Relaxed structures from a DFT study of interstitial H in amorphous In2O3

They can include metastable forms and reference structures, such as a clean host or a free molecule. Learned potentials proposed many of the starting structures, and made any amorphous part.

A periodic cell (HIn72O108, charge +1), relaxed in HSE06:
181
Lattice="13.4645 0 0 0 13.4645 0 0 0 13.4645" pbc="T T T"
O 8.403 1.65 0.23
O 2.808 1.974 0.214
O 0.589 4.267 0.172
In 7.077 0.021 0.256
In 0.909 0.702 0.322
In 7.761 5.114 0.324
In 10.41 1.023 0.413
O 4.231 7.792 0.416
In 4.755 3.009 0.535
O 11.47 5.734 0.602
In 13.46 6.397 0.579
In 10.456 7.648 0.635
O 5.57 11.951 0.611
In 3.88 13.425 0.561
In 8.87 10.621 0.727
In 3.302 6.024 0.943
In 6.321 7.805 0.903
O 12.363 0.312 1.04
O 2.022 12.493 0.967
O 11.381 2.86 1.111
O 12.493 8.176 1.055
O 9.937 12.492 1.215
O 8.554 6.95 1.28
O 6.074 5.791 1.522
O 13.013 10.934 1.643
O 10.143 9.427 1.801
O 2.108 9.252 1.888
O 3.504 4.16 1.984
In 1.392 3.773 2.139
O 8.827 4.351 2.134
In 10.963 4.595 2.24
O 1.319 5.896 2.162
O 7.211 0.412 2.327
O 0.942 1.748 2.267
O 6.011 2.976 2.263
In 8.116 2.446 2.436
In 11.706 12.293 2.449
O 4.006 0.769 2.515
O 5.816 9.058 2.521
In 5.901 11.135 2.559
In 1.68 11.219 2.575
O 7.992 11.07 2.696
O 9.965 1.336 2.775
In 12.269 1.774 2.786
In 12.537 9.185 2.843
In 3.86 8.837 3.042
O 3.788 6.704 3.129
O 3.83 10.993 3.149
In 5.224 4.939 3.193
In 8.88 12.99 3.221
O 12.731 3.793 3.281
In 8.485 6.304 3.295
In 5.669 1.215 3.665
O 10.511 5.982 3.706
In 2.39 1.21 3.8
O 12.522 0.075 3.887
In 1.862 6.875 3.933
In 9.305 9.734 3.865
O 10.405 11.644 3.977
O 1.927 12.692 4.148
O 0.054 7.815 4.163
O 0.19 10.669 4.204
O 8.138 8.104 4.306
O 5.9 12.459 4.275
O 6.934 5.6 4.407
O 11.138 8.946 4.376
O 7.347 2.219 4.515
O 1.842 3.093 4.519
O 2.683 8.756 4.864
In 3.865 12.141 4.901
O 4.877 3.985 5.002
In 11.624 7.097 5.114
O 4.164 0.829 5.217
In 0.015 3.888 5.261
In 0.112 12.55 5.387
O 8.589 13.182 5.371
O 1.608 5.534 5.522
O 5.627 9.964 5.633
In 6.891 4.036 5.739
In 6.753 8.205 5.784
In 0.65 9.341 5.766
In 6.916 11.661 5.906
In 3.113 4.078 5.973
O 8.615 10.524 5.989
In 10.273 12.075 6.047
O 12.405 5.414 6.122
O 12.041 2.704 6.2
In 8.386 1.522 6.341
O 8.933 3.515 6.366
O 1.196 0.54 6.485
O 5.043 7.341 6.639
In 3.891 9.166 6.657
In 10.734 4.322 6.754
O 10.069 6.512 6.765
O 12.868 7.937 6.795
O 3.436 11.483 6.795
O 11.959 13.112 6.757
O 6.526 2.298 7.14
In 4.775 1.126 7.191
O 0.527 11.076 7.156
In 1.192 6.537 7.331
O 3.594 2.767 7.441
O 1.934 8.53 7.394
O 10.809 10.775 7.531
In 13.099 1.498 7.569
O 6.908 5.162 7.64
O 7.736 8.358 7.639
O 6.19 12.723 7.573
O 2.973 5.412 7.861
In 1.945 12.704 7.962
O 0.756 3.369 8.079
In 8.473 6.521 8.099
In 9.088 9.854 8.12
O 8.919 0.683 8.161
In 11.611 7.063 8.206
In 4.973 6.049 8.276
In 12.286 11.797 8.54
O 4.569 9.633 8.584
O 3.79 0.129 8.752
O 10.984 5.012 8.768
In 4.658 11.639 8.757
In 6.832 3.325 8.936
O 0.012 6.37 9.047
In 1.223 9.61 9.05
In 2.703 3.613 9.085
O 0.251 13.409 9.064
O 10.347 8.378 9.191
O 12.007 2.17 9.335
In 7.393 13.194 9.387
In 12.916 4.21 9.479
O 2.381 11.289 9.54
O 5.164 4.321 9.619
O 8.547 11.307 9.557
In 10.094 1.434 9.738
O 12.824 10.125 9.775
O 8.733 3.203 9.915
O 6.367 1.596 10.101
O 8.447 6.32 10.127
O 11.182 12.929 10.066
O 4.807 6.808 10.19
O 2.256 8.298 10.308
In 4.386 8.763 10.436
O 5.739 12.282 10.507
O 1.413 4.622 10.616
O 3.162 2.416 10.674
In 9.871 4.907 10.708
In 4.532 0.854 10.843
O 6.438 9.262 10.818
In 12.808 0.66 10.871
In 1.195 6.663 10.906
In 11.343 9.015 10.904
O 8.661 0.499 11.01
O 11.895 4.678 11.243
In 9.623 12.047 11.187
In 5.337 5.282 11.517
In 7.881 7.954 11.471
O 12.952 7.819 11.646
In 2.181 11.571 11.595
In 7.877 2.491 11.817
O 11.096 1.622 11.962
H 0.051 8.545 11.993
O 3.904 10.121 12.037
O 3.34 13.131 12.018
O 9.873 8.076 12.125
O 0.309 12.698 12.137
O 0.348 2.018 12.161
In 2.083 3.34 12.221
O 10.973 10.719 12.196
In 6.082 10.813 12.172
O 1.03 10.019 12.44
O 9.099 4.193 12.479
O 6.746 6.573 12.513
O 6.378 3.758 12.656
O 8.027 11.88 12.677
In 12.231 3.391 12.773
O 3.764 4.666 12.783
O 5.45 1.14 13.03
O 1.741 6.946 12.987
In 12.838 11.093 13.05
In 2.583 8.93 13.322
O 7.329 9.38 13.382

A periodic cell (HIn72O108, charge -1), relaxed in r2SCAN:
181
Lattice="13.4645 0 0 0 13.4645 0 0 0 13.4645" pbc="T T T"
O 0.6 4.365 0.117
In 7.157 0.01 0.286
In 10.536 1.015 0.279
O 8.506 1.652 0.259
O 2.83 1.954 0.258
In 7.75 5.104 0.335
O 11.461 5.566 0.429
In 13.437 6.479 0.357
In 0.871 0.77 0.482
In 4.748 3.027 0.553
O 5.603 11.962 0.646
O 12.348 13.343 0.602
In 3.884 13.43 0.62
In 10.416 7.578 0.711
O 4.186 7.911 0.664
In 8.904 10.614 0.692
In 3.277 6.031 0.968
In 6.327 7.802 0.963
O 1.979 12.506 0.965
O 11.47 2.706 1.19
O 12.393 8.044 1.173
O 8.488 6.944 1.299
O 9.844 12.609 1.263
O 6.012 5.75 1.523
O 13.012 10.867 1.67
O 10.131 9.432 1.829
O 2.001 9.184 1.936
O 3.449 4.142 1.999
O 8.859 4.342 2.138
O 1.294 5.971 2.089
In 1.28 3.828 2.186
In 11.004 4.605 2.199
O 5.994 2.973 2.297
O 7.217 0.451 2.353
O 0.785 1.786 2.373
In 11.676 12.28 2.368
In 8.126 2.452 2.495
In 1.644 11.177 2.549
O 3.924 0.739 2.586
O 5.888 9.007 2.644
In 5.92 11.091 2.579
O 8.004 11.072 2.699
In 12.522 9.156 2.881
In 3.864 8.776 2.957
O 9.944 1.411 3.095
O 3.836 10.952 3.084
In 5.153 4.911 3.237
O 3.77 6.649 3.199
O 12.752 3.988 3.29
In 8.461 6.276 3.31
In 8.866 12.998 3.261
In 12.042 1.936 3.403
O 10.539 6.195 3.487
O 12.62 0.003 3.738
In 5.613 1.219 3.677
In 2.268 1.222 3.896
In 1.805 6.892 3.903
In 9.293 9.713 3.853
O 10.404 11.657 3.966
O 1.923 12.638 4.106
O 13.445 7.771 4.226
O 0.198 10.611 4.236
O 8.148 8.065 4.339
O 5.895 12.477 4.271
O 6.927 5.491 4.369
O 1.808 3.171 4.513
O 11.15 9.053 4.455
O 7.29 2.185 4.562
O 2.681 8.768 4.833
In 3.857 12.136 4.847
O 4.813 3.971 5.089
In 11.461 7.142 5.186
O 4.115 0.838 5.256
In 0.094 12.45 5.325
In 13.455 4.075 5.364
O 8.556 13.1 5.42
O 12.023 2.476 5.576
O 1.561 5.614 5.576
O 5.645 10.014 5.636
In 6.849 4.011 5.772
In 0.665 9.28 5.778
In 6.896 8.341 5.921
In 6.914 11.683 5.94
O 8.566 10.412 6.024
In 3.016 4.052 6.06
In 10.251 11.949 6.051
O 11.994 5.337 6.154
O 1.208 0.53 6.307
In 8.329 1.468 6.349
O 8.907 3.463 6.376
O 5.115 7.385 6.576
In 3.916 9.184 6.603
O 11.941 13.058 6.659
O 10.041 7.353 6.801
O 3.438 11.518 6.777
O 12.989 7.856 6.862
In 10.788 3.871 6.986
In 4.739 1.134 7.223
O 6.481 2.306 7.179
O 0.539 11.062 7.194
In 13.023 1.477 7.27
In 1.284 6.578 7.43
O 2.014 8.564 7.402
O 0.488 3.511 7.464
O 3.452 2.716 7.553
O 10.862 10.707 7.551
O 6.182 12.756 7.597
O 6.971 5.165 7.654
O 3.09 5.446 7.877
O 7.637 8.313 7.888
In 1.948 12.76 7.906
In 8.625 6.474 8.133
O 8.898 0.661 8.17
In 5.115 6.175 8.244
In 11.607 7.118 8.245
In 9.2 9.679 8.185
O 11.505 2.508 8.469
O 10.435 5.298 8.619
O 4.603 9.626 8.557
In 12.304 11.8 8.558
O 3.779 0.145 8.797
In 4.644 11.645 8.761
O 0.201 0.049 8.882
In 6.911 3.331 8.949
O 13.431 6.204 9.023
In 1.24 9.669 9.028
In 3.144 3.769 9.288
In 13.159 4.041 9.393
O 10.44 8.391 9.439
In 7.442 13.146 9.41
O 2.429 11.337 9.506
O 8.636 11.284 9.536
O 5.218 4.345 9.626
In 10.135 1.463 9.715
O 12.862 10.136 9.838
H 0.216 2.337 9.94
O 8.755 3.208 9.949
O 11.281 13.035 10.048
O 6.433 1.614 10.144
O 8.306 6.323 10.21
O 4.807 6.808 10.189
O 2.237 8.29 10.247
In 4.372 8.772 10.423
O 1.583 4.643 10.544
O 5.778 12.28 10.507
In 9.849 4.967 10.701
In 12.995 0.783 10.846
O 3.264 2.402 10.803
O 6.421 9.289 10.832
In 4.63 0.83 10.918
In 1.1 6.707 10.913
O 8.728 0.477 11.028
O 11.875 4.502 10.986
In 11.557 8.915 11.148
In 9.72 12.02 11.158
In 7.89 7.996 11.481
In 5.381 5.325 11.555
In 2.241 11.584 11.583
O 11.15 1.744 11.79
In 7.918 2.472 11.838
O 12.813 7.381 11.795
O 0.496 12.779 11.928
O 3.909 10.086 12.048
O 3.524 13.034 12.073
In 6.063 10.824 12.211
In 2.06 3.34 12.267
O 9.838 8.17 12.259
O 11.037 10.768 12.258
O 0.313 2.065 12.397
O 9.152 4.202 12.511
O 1.044 10.141 12.503
O 6.717 6.628 12.568
O 6.411 3.765 12.654
O 8.062 11.869 12.654
In 12.167 3.546 12.802
O 3.792 4.674 12.796
O 1.872 6.952 12.943
O 5.519 1.157 13.084
In 12.902 11.367 13.059
In 2.511 8.948 13.335
O 7.285 9.408 13.433

A periodic cell (HIn72O108, charge -1), relaxed in HSE06:
181
Lattice="13.4645 0 0 0 13.4645 0 0 0 13.4645" pbc="T T T"
O 0.596 4.367 0.105
O 8.505 1.636 0.24
O 2.847 1.964 0.239
In 7.144 0.022 0.298
In 10.534 1.018 0.281
In 7.756 5.112 0.336
O 11.458 5.579 0.436
In 13.41 6.487 0.354
In 0.86 0.771 0.475
In 4.745 3.037 0.557
O 4.176 7.859 0.606
O 12.345 13.336 0.599
In 3.884 13.45 0.606
In 10.405 7.613 0.691
In 8.829 10.628 0.735
O 5.598 11.976 0.66
In 3.236 6.027 0.961
In 6.293 7.8 0.952
O 1.987 12.542 0.984
O 11.459 2.71 1.166
O 12.373 8.041 1.194
O 8.509 6.941 1.293
O 9.846 12.621 1.284
O 6.051 5.767 1.544
O 13.015 10.871 1.681
O 10.084 9.449 1.806
O 2.042 9.227 1.917
O 3.437 4.159 1.993
O 8.861 4.328 2.113
O 1.268 5.962 2.098
In 1.251 3.834 2.163
In 10.997 4.599 2.182
O 0.814 1.8 2.344
O 5.982 2.975 2.301
O 7.234 0.469 2.359
In 11.673 12.278 2.361
In 8.113 2.468 2.518
In 1.66 11.203 2.55
O 3.946 0.754 2.571
O 5.831 9.027 2.605
In 5.892 11.1 2.587
O 7.977 11.087 2.726
In 12.563 9.154 2.887
In 3.839 8.785 2.991
O 9.928 1.429 3.113
O 3.822 10.961 3.137
In 5.16 4.922 3.228
O 3.752 6.658 3.18
O 12.733 3.948 3.292
In 8.464 6.288 3.299
In 8.872 13.006 3.265
In 12.002 1.93 3.443
O 10.523 6.141 3.512
O 12.612 0.008 3.72
In 5.623 1.209 3.673
In 2.291 1.243 3.829
In 9.299 9.709 3.845
In 1.807 6.856 3.918
O 10.401 11.653 3.964
O 1.922 12.681 4.097
O 0.01 7.778 4.223
O 0.233 10.615 4.248
O 6.963 5.442 4.337
O 8.125 8.08 4.327
O 5.879 12.479 4.278
O 11.15 9.008 4.403
O 1.81 3.15 4.531
O 7.271 2.185 4.574
O 2.695 8.734 4.859
In 3.84 12.167 4.867
O 4.818 4.046 5.102
O 4.125 0.857 5.25
In 11.474 7.111 5.165
In 0.1 12.464 5.313
In 13.46 4.037 5.375
O 8.563 13.113 5.421
O 12.026 2.454 5.587
O 1.562 5.59 5.588
O 5.658 10.021 5.67
In 6.857 4.018 5.777
In 0.683 9.276 5.787
In 6.937 8.39 5.949
In 6.915 11.697 5.934
O 8.558 10.426 6.011
In 10.246 11.951 6.042
In 3.025 4.044 6.054
O 12.002 5.303 6.13
O 1.188 0.5 6.348
In 8.305 1.466 6.362
O 8.911 3.44 6.38
O 5.17 7.415 6.62
In 3.934 9.177 6.619
O 11.944 13.036 6.639
O 10.062 7.277 6.773
O 13.003 7.832 6.84
O 3.435 11.523 6.776
In 10.789 3.861 6.982
In 4.722 1.143 7.219
O 6.464 2.313 7.186
O 0.542 11.045 7.193
In 13.008 1.455 7.291
In 1.295 6.575 7.43
O 2.023 8.555 7.411
O 0.453 3.484 7.48
O 3.459 2.735 7.557
O 10.832 10.741 7.562
O 6.185 12.75 7.596
O 6.985 5.162 7.665
O 3.102 5.45 7.876
O 7.706 8.325 7.887
In 1.934 12.743 7.917
In 8.646 6.469 8.129
O 8.858 0.663 8.18
In 5.127 6.165 8.246
In 11.618 7.099 8.216
In 9.211 9.708 8.235
O 11.472 2.479 8.456
O 10.448 5.283 8.616
O 4.58 9.649 8.575
In 12.313 11.784 8.553
O 3.775 0.143 8.779
In 4.645 11.659 8.752
O 0.187 0.029 8.895
In 6.899 3.318 8.956
O 13.44 6.195 9.01
In 1.265 9.663 9.034
In 3.153 3.782 9.288
In 13.159 4.036 9.399
O 10.486 8.394 9.404
In 7.435 13.14 9.425
O 2.421 11.342 9.514
O 5.225 4.35 9.636
O 8.635 11.283 9.573
In 10.12 1.443 9.705
O 12.884 10.12 9.809
H 0.189 2.326 9.941
O 8.736 3.193 9.953
O 11.272 13.03 10.035
O 6.424 1.612 10.162
O 8.36 6.344 10.202
O 4.842 6.812 10.184
O 2.245 8.276 10.254
In 4.389 8.767 10.422
O 1.586 4.648 10.541
O 5.775 12.274 10.499
In 9.849 4.94 10.685
O 3.265 2.41 10.79
In 4.624 0.84 10.92
In 12.978 0.762 10.851
In 1.092 6.71 10.914
O 6.433 9.279 10.853
O 8.729 0.467 11.022
O 11.868 4.476 10.985
In 11.564 8.921 11.122
In 9.73 12.026 11.172
In 7.893 7.981 11.481
In 5.374 5.33 11.566
In 2.248 11.594 11.58
O 11.157 1.718 11.795
In 7.913 2.481 11.846
O 12.81 7.394 11.783
O 0.501 12.78 11.935
O 3.921 10.08 12.037
O 3.535 13.032 12.067
O 9.831 8.211 12.246
In 6.062 10.822 12.21
O 11.095 10.782 12.2
In 2.065 3.336 12.257
O 0.325 2.058 12.389
O 9.124 4.213 12.488
O 1.076 10.168 12.527
O 6.726 6.622 12.564
O 6.403 3.773 12.665
O 8.059 11.877 12.679
In 12.182 3.524 12.792
O 3.787 4.681 12.794
O 1.833 6.963 12.954
O 5.517 1.162 13.091
In 12.917 11.367 13.064
In 2.527 8.945 13.326
O 7.242 9.42 13.457

A periodic cell (HIn72O108, charge -1), relaxed in r2SCAN:
181
Lattice="13.4645 0 0 0 13.4645 0 0 0 13.4645" pbc="T T T"
O 0.564 4.311 0.109
O 2.788 1.976 0.206
In 7.073 0.07 0.258
In 0.872 0.702 0.337
In 10.489 0.879 0.253
O 8.5 1.646 0.313
In 13.426 6.503 0.343
In 7.74 5.149 0.368
In 4.749 3.014 0.519
O 11.464 5.712 0.621
In 10.419 7.628 0.642
O 4.221 7.924 0.623
O 5.554 11.973 0.627
In 3.869 13.441 0.565
In 8.873 10.662 0.773
In 3.322 6.04 0.927
In 6.353 7.837 0.95
O 12.444 8.224 1.011
O 2.016 12.51 0.976
O 12.36 0.325 1.115
O 11.313 2.818 1.112
O 8.497 6.984 1.349
O 9.9 12.503 1.395
O 5.983 5.786 1.478
O 13.007 10.942 1.621
O 10.122 9.415 1.83
O 2.024 9.236 1.898
O 3.463 4.156 1.975
In 1.32 3.832 2.107
O 1.281 5.963 2.066
O 6.027 2.993 2.232
O 8.808 4.391 2.171
O 7.198 0.423 2.343
O 0.918 1.783 2.274
In 10.97 4.583 2.257
In 8.169 2.441 2.445
O 4.003 0.788 2.533
In 11.723 12.275 2.516
O 5.886 9.056 2.609
In 1.664 11.219 2.571
In 5.899 11.154 2.581
In 12.203 1.784 2.823
In 12.532 9.183 2.816
O 7.984 11.071 2.765
In 3.866 8.818 2.944
O 9.976 1.399 3.011
O 3.822 10.989 3.125
In 5.19 4.93 3.181
O 3.796 6.679 3.15
O 12.746 3.82 3.292
In 8.882 13.017 3.281
In 8.504 6.301 3.359
In 5.657 1.261 3.705
In 2.367 1.223 3.809
O 10.525 5.943 3.764
O 12.551 0.09 3.923
In 1.842 6.885 3.867
In 9.312 9.76 3.913
O 10.421 11.653 4.068
O 0.038 7.815 4.157
O 0.16 10.685 4.193
O 1.922 12.69 4.156
O 5.894 12.48 4.285
O 6.871 5.676 4.429
O 8.207 8.093 4.38
O 11.152 8.965 4.381
O 7.371 2.258 4.49
O 1.847 3.09 4.551
O 2.67 8.773 4.808
In 3.864 12.165 4.905
O 4.876 3.901 4.954
In 11.631 7.117 5.126
O 4.18 0.839 5.288
In 0.039 3.884 5.299
In 0.096 12.536 5.409
O 8.544 13.172 5.417
O 1.633 5.54 5.473
O 5.633 9.946 5.602
In 6.88 4.062 5.724
In 0.664 9.346 5.738
In 6.74 8.166 5.779
In 6.908 11.639 5.907
In 3.131 4.065 5.981
O 8.621 10.515 6.054
In 10.241 12.081 6.136
O 11.999 2.706 6.165
O 12.467 5.449 6.178
In 8.439 1.572 6.298
O 8.946 3.585 6.329
O 1.185 0.556 6.471
O 5.009 7.316 6.597
In 3.877 9.164 6.608
In 10.75 4.367 6.743
O 10.073 6.558 6.727
O 12.846 7.999 6.786
O 3.405 11.429 6.776
O 11.95 13.11 6.802
O 6.582 2.361 7.065
O 0.513 11.072 7.168
In 4.872 1.135 7.318
In 1.174 6.517 7.281
O 1.934 8.515 7.358
O 3.637 2.768 7.468
In 13.077 1.496 7.552
O 6.894 5.179 7.626
O 10.816 10.727 7.581
O 6.176 12.67 7.58
O 7.702 8.357 7.673
O 2.982 5.424 7.839
In 1.931 12.694 7.949
O 0.756 3.421 7.982
O 8.946 0.705 8.127
In 8.488 6.515 8.092
In 11.611 7.118 8.205
In 9.076 9.839 8.207
In 4.98 6.066 8.274
O 4.597 9.59 8.549
In 12.288 11.764 8.593
O 3.723 0.076 8.744
O 10.932 5.079 8.766
In 4.632 11.603 8.765
In 6.838 3.323 8.933
O 0.009 6.387 9.002
In 1.221 9.577 9.038
In 2.717 3.639 9.087
O 0.259 13.401 9.085
O 12.019 2.212 9.282
O 10.301 8.32 9.274
In 12.913 4.241 9.444
In 7.391 13.178 9.372
O 2.386 11.257 9.533
O 6.091 1.447 9.587
O 5.14 4.302 9.618
O 8.577 11.345 9.628
In 10.072 1.502 9.72
O 12.819 10.03 9.803
O 8.714 3.287 9.951
O 11.16 12.99 9.997
O 8.288 6.278 10.114
O 4.87 6.819 10.195
O 2.289 8.272 10.264
In 4.389 8.77 10.431
O 5.714 12.265 10.527
O 1.41 4.629 10.581
O 3.11 2.391 10.67
In 4.495 0.825 10.799
In 9.896 5.117 10.769
O 6.454 9.295 10.793
In 12.767 0.691 10.866
In 1.134 6.706 10.908
O 8.541 0.613 10.992
In 11.475 8.739 11.02
O 11.896 4.708 11.2
In 9.687 12.082 11.269
In 5.389 5.265 11.502
In 7.864 7.958 11.456
In 2.132 11.602 11.584
O 10.984 1.843 11.842
O 12.852 7.39 11.778
In 8.16 2.598 11.932
O 3.923 10.124 12.038
O 3.3 13.15 12.019
O 9.855 7.708 12.083
O 0.222 12.689 12.147
O 0.271 2.025 12.193
In 2.041 3.345 12.211
O 10.926 10.429 12.204
In 6.083 10.834 12.183
O 1.055 10.056 12.427
O 6.713 6.607 12.546
O 6.478 3.741 12.623
O 9.218 4.334 12.574
H 10.745 12.851 12.573
O 8.004 11.912 12.716
In 12.146 3.484 12.793
O 3.809 4.642 12.77
O 5.44 1.157 12.984
O 1.887 6.941 12.955
In 12.772 10.984 13
In 2.557 8.95 13.309
O 7.369 9.384 13.373

A periodic cell (HIn72O108, charge -1), relaxed in HSE06:
181
Lattice="13.4645 0 0 0 13.4645 0 0 0 13.4645" pbc="T T T"
O 0.551 4.308 0.085
O 2.792 1.987 0.199
In 7.059 0.07 0.275
In 0.861 0.701 0.332
In 10.466 0.882 0.251
O 8.486 1.637 0.305
In 13.389 6.521 0.347
In 7.747 5.155 0.361
In 4.75 3.028 0.517
O 4.223 7.852 0.505
In 3.868 0 0.562
O 11.439 5.761 0.633
In 10.401 7.669 0.66
O 5.539 11.992 0.654
In 8.794 10.674 0.814
In 3.285 6.037 0.915
In 6.312 7.828 0.938
O 12.43 8.243 1.036
O 2.021 12.548 0.999
O 12.341 0.33 1.102
O 11.314 2.827 1.086
O 8.49 6.985 1.347
O 9.875 12.504 1.409
O 5.998 5.786 1.48
O 13.006 10.956 1.631
O 10.069 9.441 1.823
O 2.079 9.279 1.878
O 3.442 4.17 1.963
In 1.298 3.832 2.056
O 8.81 4.375 2.14
O 1.239 5.944 2.076
O 6.005 2.99 2.238
In 10.954 4.589 2.227
O 0.907 1.8 2.253
O 7.204 0.436 2.35
O 4.002 0.801 2.533
In 8.153 2.449 2.454
In 11.699 12.275 2.497
O 5.809 9.067 2.574
In 1.677 11.243 2.576
In 5.865 11.152 2.593
In 12.181 1.774 2.798
In 12.569 9.193 2.832
O 7.949 11.08 2.801
O 9.963 1.403 2.994
In 3.83 8.83 3.011
O 3.759 6.692 3.113
In 5.188 4.933 3.168
O 3.804 10.997 3.189
O 12.714 3.794 3.268
In 8.497 6.315 3.346
In 8.877 13.024 3.285
In 5.658 1.247 3.699
O 10.511 5.958 3.727
In 2.36 1.239 3.762
O 12.545 0.078 3.893
In 1.828 6.84 3.877
In 9.309 9.752 3.907
O 10.409 11.645 4.059
O 0.057 7.819 4.151
O 0.201 10.674 4.194
O 1.917 12.726 4.152
O 11.15 8.944 4.346
O 5.879 12.483 4.292
O 6.905 5.595 4.37
O 8.174 8.101 4.385
O 7.351 2.246 4.498
O 1.83 3.064 4.574
O 2.676 8.729 4.853
In 3.848 12.202 4.926
O 4.859 3.982 4.975
In 11.636 7.105 5.097
O 4.191 0.858 5.289
In 0.016 3.872 5.253
In 0.093 12.546 5.398
O 8.562 13.183 5.42
O 1.623 5.524 5.498
O 5.637 9.978 5.646
In 6.878 4.056 5.719
In 0.675 9.342 5.753
In 6.787 8.264 5.852
In 6.913 11.671 5.907
In 3.114 4.037 5.984
O 12.421 5.417 6.095
O 8.603 10.523 6.06
In 10.246 12.071 6.117
O 12.031 2.702 6.188
In 8.419 1.567 6.314
O 8.952 3.561 6.32
O 1.171 0.535 6.496
O 5.072 7.361 6.648
In 3.89 9.171 6.634
In 10.75 4.344 6.731
O 10.083 6.547 6.743
O 12.873 7.95 6.76
O 3.41 11.438 6.779
O 11.945 13.099 6.784
O 6.568 2.364 7.07
O 0.513 11.082 7.127
In 4.859 1.138 7.315
In 1.218 6.531 7.297
O 1.944 8.527 7.385
O 3.644 2.776 7.481
In 13.079 1.481 7.564
O 6.915 5.176 7.623
O 10.815 10.745 7.571
O 6.18 12.681 7.584
O 7.759 8.373 7.716
O 3.003 5.417 7.841
In 1.924 12.677 7.949
O 0.765 3.381 8.041
O 8.919 0.718 8.144
In 8.497 6.511 8.085
In 11.631 7.095 8.189
In 9.115 9.851 8.24
In 4.998 6.052 8.273
O 4.572 9.616 8.577
In 12.302 11.751 8.578
O 3.721 0.073 8.735
O 10.969 5.041 8.741
In 4.641 11.62 8.764
In 6.835 3.306 8.931
O 0.024 6.364 8.983
In 2.696 3.632 9.083
In 1.261 9.562 9.079
O 0.253 13.378 9.085
O 12.009 2.184 9.284
O 10.374 8.335 9.259
In 12.917 4.221 9.446
In 7.391 13.176 9.389
O 2.378 11.265 9.54
O 6.095 1.442 9.61
O 5.186 4.317 9.63
O 8.593 11.35 9.645
In 10.077 1.464 9.727
O 12.853 10.019 9.761
O 8.701 3.256 9.948
O 11.166 12.97 9.997
O 8.39 6.301 10.106
O 4.909 6.821 10.182
O 2.306 8.243 10.292
In 4.418 8.758 10.439
O 5.721 12.254 10.521
O 1.417 4.635 10.591
O 3.128 2.407 10.663
In 9.894 5.01 10.715
In 4.49 0.831 10.791
O 6.474 9.281 10.819
In 12.768 0.664 10.863
In 1.121 6.698 10.921
O 8.543 0.614 10.997
In 11.491 8.758 11.014
O 11.883 4.658 11.189
In 9.698 12.077 11.283
In 5.384 5.273 11.511
In 7.877 7.942 11.455
In 2.159 11.608 11.583
O 11.012 1.805 11.842
O 12.837 7.383 11.763
In 8.123 2.588 11.936
O 3.94 10.12 12.025
O 3.325 13.148 12.019
O 9.834 7.881 12.131
O 11.022 10.476 12.144
O 0.293 2.006 12.175
In 2.051 3.34 12.201
In 6.08 10.829 12.188
O 0.248 12.693 12.155
O 1.096 10.078 12.443
O 9.185 4.323 12.538
O 6.735 6.593 12.533
O 6.467 3.745 12.631
H 10.715 12.838 12.602
O 7.987 11.915 12.732
In 12.173 3.434 12.768
O 3.806 4.645 12.765
O 5.441 1.164 12.999
O 1.837 6.947 12.977
In 12.814 10.992 13.012
In 2.58 8.94 13.299
O 7.293 9.416 13.425
